Relaxed structures from a DFT study of the reaction Cl* + H* → HCl(g) (recombinative desorption) at the two atoms of one dimer (Si-Cl and Si-H) on otherwise clean Si(001)-2×1, with one Sn atom just under the site

They can include metastable forms and reference structures, such as a clean host or a free molecule. Learned potentials proposed many of the starting structures, and made any amorphous part.

A slab (ClH33Si111Sn), relaxed in r2SCAN+rVV10 with the first 64 atoms held:
146
Lattice="15.3748 0 0 0 15.3748 0 0 0 25" pbc="T T F"
H 1.922 0.789 6
H 5.766 0.789 6
H 9.609 0.789 6
H 13.453 0.789 6
H 1.922 3.055 6
H 5.766 3.055 6
H 9.609 3.055 6
H 13.453 3.055 6
H 1.922 4.633 6
H 5.766 4.633 6
H 9.609 4.633 6
H 13.453 4.633 6
H 1.922 6.899 6
H 5.766 6.899 6
H 9.609 6.899 6
H 13.453 6.899 6
H 1.922 8.476 6
H 5.766 8.476 6
H 9.609 8.476 6
H 13.453 8.476 6
H 1.922 10.742 6
H 5.766 10.742 6
H 9.609 10.742 6
H 13.453 10.742 6
H 1.922 12.32 6
H 5.766 12.32 6
H 9.609 12.32 6
H 13.453 12.32 6
H 1.922 14.586 6
H 5.766 14.586 6
H 9.609 14.586 6
H 13.453 14.586 6
Si 1.922 1.922 6.968
Si 5.766 1.922 6.968
Si 9.609 1.922 6.968
Si 13.453 1.922 6.968
Si 1.922 5.766 6.968
Si 5.766 5.766 6.968
Si 9.609 5.766 6.968
Si 13.453 5.766 6.968
Si 1.922 9.609 6.968
Si 5.766 9.609 6.968
Si 9.609 9.609 6.968
Si 13.453 9.609 6.968
Si 1.922 13.453 6.968
Si 5.766 13.453 6.968
Si 9.609 13.453 6.968
Si 13.453 13.453 6.968
Si 0 1.922 8.327
Si 3.844 1.922 8.327
Si 7.687 1.922 8.327
Si 11.531 1.922 8.327
Si 0 5.766 8.327
Si 3.844 5.766 8.327
Si 7.687 5.766 8.327
Si 11.531 5.766 8.327
Si 0 9.609 8.327
Si 3.844 9.609 8.327
Si 7.687 9.609 8.327
Si 11.531 9.609 8.327
Si 0 13.453 8.327
Si 3.844 13.453 8.327
Si 7.687 13.453 8.327
Si 11.531 13.453 8.327
Si 3.868 0.002 9.691
Si 7.627 0.001 9.684
Si 15.319 -0.001 9.678
Si 3.893 3.837 9.675
Si 7.672 3.846 9.694
Si 11.579 3.844 9.691
Si 15.344 3.842 9.683
Si 3.85 7.693 9.678
Si 7.632 7.684 9.687
Si 11.556 7.687 9.678
Si 15.305 7.689 9.679
Si 3.911 11.532 9.681
Si 7.678 11.531 9.689
Si 11.594 11.531 9.684
Si 15.364 11.533 9.682
Si 11.551 15.373 9.683
Si 1.896 0.002 10.942
Si 1.937 3.842 10.934
Si 1.882 7.695 10.938
Si 9.596 7.669 10.939
Si 1.958 11.534 10.94
Si 9.583 15.369 10.94
Si 9.631 3.849 10.975
Si 9.643 11.517 10.956
Si 5.775 3.824 11.127
Si 13.471 3.849 11.146
Si 5.726 7.7 11.125
Si 13.427 7.686 11.144
Si 5.797 11.537 11.14
Si 13.489 11.535 11.133
Si 13.435 15.37 11.129
Si 5.747 0.007 11.155
Si 1.928 1.925 12.268
Si 9.625 1.907 12.278
Si 1.862 5.767 12.25
Si 9.669 5.774 12.289
Si 1.929 9.614 12.27
Si 9.669 9.582 12.26
Si 9.62 13.448 12.277
Si 1.931 13.455 12.267
Si 13.469 1.91 12.534
Si 5.6 5.76 12.478
Si 5.76 9.613 12.548
Si 13.465 9.62 12.537
Si 13.467 13.456 12.542
Si 5.784 1.929 12.58
Si 13.431 5.767 12.564
Si 5.776 13.455 12.559
Si 7.825 9.638 13.748
Si 0.11 1.812 13.8
Si 7.831 1.771 13.832
Si 3.739 2.039 13.81
Si 11.46 2.003 13.8
Si 3.646 5.653 13.782
Si 11.42 5.718 13.836
Si 0.076 5.874 13.801
Si 0.108 9.509 13.797
Si 3.739 9.723 13.816
Si 11.45 9.68 13.788
Si 3.744 13.352 13.807
Si 11.448 13.356 13.804
Si 0.115 13.56 13.801
Si 7.801 13.588 13.822
Sn 7.669 5.826 13.989
Si 2.856 0.006 14.538
Si 0.976 3.847 14.535
Si 2.826 7.7 14.535
Si 0.997 11.532 14.538
Si 8.764 11.613 14.514
Si 10.55 15.368 14.551
Si 8.827 3.684 14.682
Si 10.965 7.728 15.01
Si 8.579 7.918 15.156
Si 10.97 11.522 15.238
Si 0.632 0 15.261
Si 3.198 3.85 15.272
Si 11.058 3.823 15.267
Si 0.606 7.692 15.256
Si 3.222 11.54 15.271
Si 8.326 15.356 15.306
H 11.504 7.745 16.401
Cl 7.91 8.139 17.108

A slab (ClH33Si111Sn), relaxed in r2SCAN+rVV10 with the first 64 atoms held:
146
Lattice="15.3748 0 0 0 15.3748 0 0 0 25" pbc="T T F"
H 1.922 0.789 6
H 5.766 0.789 6
H 9.609 0.789 6
H 13.453 0.789 6
H 1.922 3.055 6
H 5.766 3.055 6
H 9.609 3.055 6
H 13.453 3.055 6
H 1.922 4.633 6
H 5.766 4.633 6
H 9.609 4.633 6
H 13.453 4.633 6
H 1.922 6.899 6
H 5.766 6.899 6
H 9.609 6.899 6
H 13.453 6.899 6
H 1.922 8.476 6
H 5.766 8.476 6
H 9.609 8.476 6
H 13.453 8.476 6
H 1.922 10.742 6
H 5.766 10.742 6
H 9.609 10.742 6
H 13.453 10.742 6
H 1.922 12.32 6
H 5.766 12.32 6
H 9.609 12.32 6
H 13.453 12.32 6
H 1.922 14.586 6
H 5.766 14.586 6
H 9.609 14.586 6
H 13.453 14.586 6
Si 1.922 1.922 6.968
Si 5.766 1.922 6.968
Si 9.609 1.922 6.968
Si 13.453 1.922 6.968
Si 1.922 5.766 6.968
Si 5.766 5.766 6.968
Si 9.609 5.766 6.968
Si 13.453 5.766 6.968
Si 1.922 9.609 6.968
Si 5.766 9.609 6.968
Si 9.609 9.609 6.968
Si 13.453 9.609 6.968
Si 1.922 13.453 6.968
Si 5.766 13.453 6.968
Si 9.609 13.453 6.968
Si 13.453 13.453 6.968
Si 0 1.922 8.327
Si 3.844 1.922 8.327
Si 7.687 1.922 8.327
Si 11.531 1.922 8.327
Si 0 5.766 8.327
Si 3.844 5.766 8.327
Si 7.687 5.766 8.327
Si 11.531 5.766 8.327
Si 0 9.609 8.327
Si 3.844 9.609 8.327
Si 7.687 9.609 8.327
Si 11.531 9.609 8.327
Si 0 13.453 8.327
Si 3.844 13.453 8.327
Si 7.687 13.453 8.327
Si 11.531 13.453 8.327
Si 3.915 0.001 9.685
Si 7.677 0.001 9.689
Si 11.597 0 9.681
Si 15.365 -0.001 9.685
Si 3.854 3.837 9.678
Si 7.634 3.848 9.696
Si 11.546 3.841 9.684
Si 15.309 3.841 9.677
Si 3.896 7.692 9.678
Si 7.66 7.684 9.686
Si 11.587 7.69 9.679
Si 15.349 7.689 9.683
Si 3.868 11.53 9.688
Si 7.632 11.529 9.69
Si 11.548 11.532 9.685
Si 15.321 11.534 9.676
Si 9.648 0.007 10.947
Si 1.885 3.836 10.935
Si 1.94 7.688 10.938
Si 9.633 7.689 10.935
Si 1.897 11.529 10.941
Si 1.96 15.373 10.942
Si 9.594 3.858 10.965
Si 9.588 11.525 10.957
Si 5.724 3.83 11.134
Si 13.425 3.84 11.134
Si 5.773 7.698 11.138
Si 13.47 7.685 11.139
Si 13.435 11.544 11.124
Si 13.487 15.372 11.137
Si 5.802 0.005 11.151
Si 5.744 11.523 11.151
Si 1.928 1.92 12.269
Si 9.624 1.928 12.283
Si 1.867 5.761 12.252
Si 9.625 5.789 12.269
Si 1.925 9.607 12.27
Si 9.589 9.596 12.272
Si 1.928 13.45 12.267
Si 9.611 13.457 12.276
Si 13.464 1.917 12.539
Si 5.622 5.762 12.499
Si 13.45 5.759 12.547
Si 13.477 9.627 12.519
Si 13.457 13.453 12.549
Si 5.781 1.925 12.571
Si 5.779 9.605 12.574
Si 5.767 13.451 12.551
Si 3.741 1.818 13.812
Si 11.453 1.803 13.805
Si 0.108 2.025 13.801
Si 7.824 1.981 13.829
Si 0.083 5.65 13.805
Si 11.43 5.803 13.792
Si 3.652 5.876 13.784
Si 3.738 9.499 13.808
Si 11.452 9.594 13.752
Si 0.108 9.721 13.8
Si 7.825 9.702 13.817
Si 0.111 13.345 13.8
Si 7.789 13.335 13.811
Si 3.741 13.557 13.808
Si 11.433 13.575 13.813
Sn 7.71 5.668 13.998
Si 2.822 3.836 14.539
Si 0.972 7.684 14.531
Si 2.855 11.528 14.542
Si 10.493 11.576 14.534
Si 8.703 15.33 14.521
Si 0.998 15.373 14.535
Si 10.525 3.781 14.577
Si 10.831 7.727 15.037
Si 8.436 7.852 15.133
Si 3.219 -0.001 15.262
Si 10.92 0.001 15.275
Si 0.601 3.836 15.267
Si 3.191 7.685 15.262
Si 0.63 11.533 15.26
Si 8.285 11.535 15.259
Si 8.382 3.625 15.468
H 11.44 7.736 16.397
Cl 7.832 8.045 17.11

A slab (H32Si111Sn), relaxed in r2SCAN+rVV10 with the first 64 atoms held:
144
Lattice="15.3748 0 0 0 15.3748 0 0 0 25" pbc="T T F"
H 1.922 0.789 6
H 5.766 0.789 6
H 9.609 0.789 6
H 13.453 0.789 6
H 1.922 3.055 6
H 5.766 3.055 6
H 9.609 3.055 6
H 13.453 3.055 6
H 1.922 4.633 6
H 5.766 4.633 6
H 9.609 4.633 6
H 13.453 4.633 6
H 1.922 6.899 6
H 5.766 6.899 6
H 9.609 6.899 6
H 13.453 6.899 6
H 1.922 8.476 6
H 5.766 8.476 6
H 9.609 8.476 6
H 13.453 8.476 6
H 1.922 10.742 6
H 5.766 10.742 6
H 9.609 10.742 6
H 13.453 10.742 6
H 1.922 12.32 6
H 5.766 12.32 6
H 9.609 12.32 6
H 13.453 12.32 6
H 1.922 14.586 6
H 5.766 14.586 6
H 9.609 14.586 6
H 13.453 14.586 6
Si 1.922 1.922 6.968
Si 5.766 1.922 6.968
Si 9.609 1.922 6.968
Si 13.453 1.922 6.968
Si 1.922 5.766 6.968
Si 5.766 5.766 6.968
Si 9.609 5.766 6.968
Si 13.453 5.766 6.968
Si 1.922 9.609 6.968
Si 5.766 9.609 6.968
Si 9.609 9.609 6.968
Si 13.453 9.609 6.968
Si 1.922 13.453 6.968
Si 5.766 13.453 6.968
Si 9.609 13.453 6.968
Si 13.453 13.453 6.968
Si 0 1.922 8.327
Si 3.844 1.922 8.327
Si 7.687 1.922 8.327
Si 11.531 1.922 8.327
Si 0 5.766 8.327
Si 3.844 5.766 8.327
Si 7.687 5.766 8.327
Si 11.531 5.766 8.327
Si 0 9.609 8.327
Si 3.844 9.609 8.327
Si 7.687 9.609 8.327
Si 11.531 9.609 8.327
Si 0 13.453 8.327
Si 3.844 13.453 8.327
Si 7.687 13.453 8.327
Si 11.531 13.453 8.327
Si 3.915 0 9.685
Si 7.675 0.001 9.688
Si 11.598 -0.001 9.681
Si 15.366 -0.001 9.683
Si 3.849 3.837 9.679
Si 7.626 3.848 9.69
Si 11.543 3.845 9.686
Si 15.303 3.843 9.679
Si 3.898 7.69 9.678
Si 7.672 7.684 9.692
Si 11.591 7.688 9.685
Si 15.349 7.688 9.683
Si 3.866 11.529 9.688
Si 7.626 11.531 9.683
Si 11.553 11.534 9.681
Si 15.318 11.533 9.678
Si 9.646 0.014 10.944
Si 1.88 3.835 10.936
Si 1.941 7.689 10.935
Si 1.896 11.528 10.941
Si 9.586 11.547 10.935
Si 1.96 15.373 10.941
Si 9.583 3.874 10.956
Si 9.642 7.698 10.954
Si 5.72 3.822 11.132
Si 13.421 3.847 11.141
Si 5.781 7.694 11.135
Si 13.476 7.685 11.146
Si 5.743 11.519 11.149
Si 13.434 11.538 11.13
Si 13.49 15.371 11.134
Si 5.802 15.373 11.151
Si 1.864 5.762 12.249
Si 1.927 1.919 12.272
Si 9.621 1.943 12.263
Si 9.645 5.791 12.296
Si 1.929 9.606 12.27
Si 9.626 9.632 12.262
Si 1.931 13.45 12.266
Si 9.615 13.466 12.274
Si 13.465 1.918 12.533
Si 5.618 5.757 12.495
Si 13.467 9.622 12.534
Si 13.463 13.453 12.546
Si 5.78 1.917 12.571
Si 13.438 5.763 12.564
Si 5.78 9.597 12.57
Si 5.772 13.443 12.554
Si 3.742 1.81 13.814
Si 11.447 1.823 13.781
Si 0.106 2.024 13.802
Si 7.831 1.953 13.812
Si 0.082 5.655 13.805
Si 3.649 5.872 13.782
Si 11.435 5.881 13.845
Si 3.741 9.492 13.811
Si 11.453 9.532 13.788
Si 0.109 9.719 13.8
Si 7.833 9.714 13.803
Si 0.114 13.343 13.799
Si 7.793 13.296 13.817
Si 3.742 13.551 13.806
Si 11.44 13.568 13.804
Sn 7.671 5.572 14.046
Si 2.822 3.828 14.536
Si 0.978 7.685 14.534
Si 2.855 11.522 14.54
Si 10.547 11.546 14.537
Si 8.707 15.297 14.507
Si 0.996 15.372 14.537
Si 10.571 3.824 14.577
Si 8.769 7.768 14.673
Si 10.924 0.01 15.255
Si 0.603 3.838 15.264
Si 3.199 7.678 15.268
Si 11.017 7.741 15.291
Si 0.63 11.53 15.261
Si 8.325 11.512 15.283
Si 3.218 15.366 15.265
Si 8.423 3.558 15.493

A slab (H32Si111Sn), relaxed in r2SCAN+rVV10 with the first 64 atoms held:
144
Lattice="15.3748 0 0 0 15.3748 0 0 0 25" pbc="T T F"
H 1.922 0.789 6
H 5.766 0.789 6
H 9.609 0.789 6
H 13.453 0.789 6
H 1.922 3.055 6
H 5.766 3.055 6
H 9.609 3.055 6
H 13.453 3.055 6
H 1.922 4.633 6
H 5.766 4.633 6
H 9.609 4.633 6
H 13.453 4.633 6
H 1.922 6.899 6
H 5.766 6.899 6
H 9.609 6.899 6
H 13.453 6.899 6
H 1.922 8.476 6
H 5.766 8.476 6
H 9.609 8.476 6
H 13.453 8.476 6
H 1.922 10.742 6
H 5.766 10.742 6
H 9.609 10.742 6
H 13.453 10.742 6
H 1.922 12.32 6
H 5.766 12.32 6
H 9.609 12.32 6
H 13.453 12.32 6
H 1.922 14.586 6
H 5.766 14.586 6
H 9.609 14.586 6
H 13.453 14.586 6
Si 1.922 1.922 6.968
Si 5.766 1.922 6.968
Si 9.609 1.922 6.968
Si 13.453 1.922 6.968
Si 1.922 5.766 6.968
Si 5.766 5.766 6.968
Si 9.609 5.766 6.968
Si 13.453 5.766 6.968
Si 1.922 9.609 6.968
Si 5.766 9.609 6.968
Si 9.609 9.609 6.968
Si 13.453 9.609 6.968
Si 1.922 13.453 6.968
Si 5.766 13.453 6.968
Si 9.609 13.453 6.968
Si 13.453 13.453 6.968
Si 0 1.922 8.327
Si 3.844 1.922 8.327
Si 7.687 1.922 8.327
Si 11.531 1.922 8.327
Si 0 5.766 8.327
Si 3.844 5.766 8.327
Si 7.687 5.766 8.327
Si 11.531 5.766 8.327
Si 0 9.609 8.327
Si 3.844 9.609 8.327
Si 7.687 9.609 8.327
Si 11.531 9.609 8.327
Si 0 13.453 8.327
Si 3.844 13.453 8.327
Si 7.687 13.453 8.327
Si 11.531 13.453 8.327
Si 3.866 0.002 9.688
Si 7.626 0 9.683
Si 15.319 -0.001 9.678
Si 3.898 3.841 9.678
Si 7.671 3.847 9.692
Si 11.591 3.843 9.685
Si 15.349 3.843 9.683
Si 3.849 7.694 9.679
Si 7.626 7.683 9.69
Si 11.543 7.686 9.686
Si 15.303 7.688 9.679
Si 3.915 11.531 9.685
Si 7.675 11.531 9.688
Si 11.598 11.532 9.681
Si 15.366 11.532 9.683
Si 11.553 15.371 9.681
Si 1.896 0.003 10.941
Si 1.941 3.842 10.935
Si 1.88 7.696 10.936
Si 1.96 11.533 10.941
Si 9.646 11.517 10.944
Si 9.586 15.358 10.935
Si 9.642 3.834 10.954
Si 9.583 7.657 10.956
Si 5.743 0.012 11.149
Si 5.781 3.838 11.135
Si 13.476 3.846 11.146
Si 5.721 7.709 11.132
Si 13.421 7.683 11.141
Si 13.49 11.535 11.133
Si 13.434 15.368 11.13
Si 5.802 11.533 11.151
Si 1.864 5.769 12.25
Si 1.929 1.925 12.269
Si 9.626 1.9 12.26
Si 9.644 5.74 12.297
Si 1.927 9.612 12.271
Si 9.621 9.589 12.262
Si 9.615 13.44 12.274
Si 1.931 13.456 12.267
Si 13.468 1.909 12.534
Si 5.617 5.774 12.495
Si 13.465 9.613 12.534
Si 13.462 13.453 12.545
Si 5.78 1.934 12.57
Si 13.438 5.768 12.564
Si 5.78 9.614 12.571
Si 5.771 13.463 12.553
Si 0.109 1.811 13.799
Si 7.833 1.816 13.802
Si 3.741 2.041 13.811
Si 11.452 2.001 13.787
Si 3.649 5.661 13.782
Si 11.435 5.651 13.845
Si 0.081 5.875 13.805
Si 0.106 9.506 13.801
Si 7.832 9.576 13.811
Si 3.741 9.723 13.814
Si 11.447 9.709 13.781
Si 11.441 13.339 13.805
Si 3.743 13.357 13.806
Si 0.114 13.561 13.799
Si 7.792 13.608 13.817
Sn 7.67 5.957 14.048
Si 2.855 0.01 14.54
Si 0.978 3.845 14.535
Si 2.822 7.704 14.536
Si 0.995 11.532 14.537
Si 8.707 11.607 14.507
Si 10.547 15.361 14.537
Si 10.572 7.708 14.578
Si 8.77 3.761 14.673
Si 0.63 0 15.261
Si 8.325 0.018 15.283
Si 11.017 3.791 15.291
Si 3.199 3.854 15.268
Si 0.602 7.692 15.264
Si 3.218 11.541 15.265
Si 10.924 11.522 15.256
Si 8.423 7.972 15.493
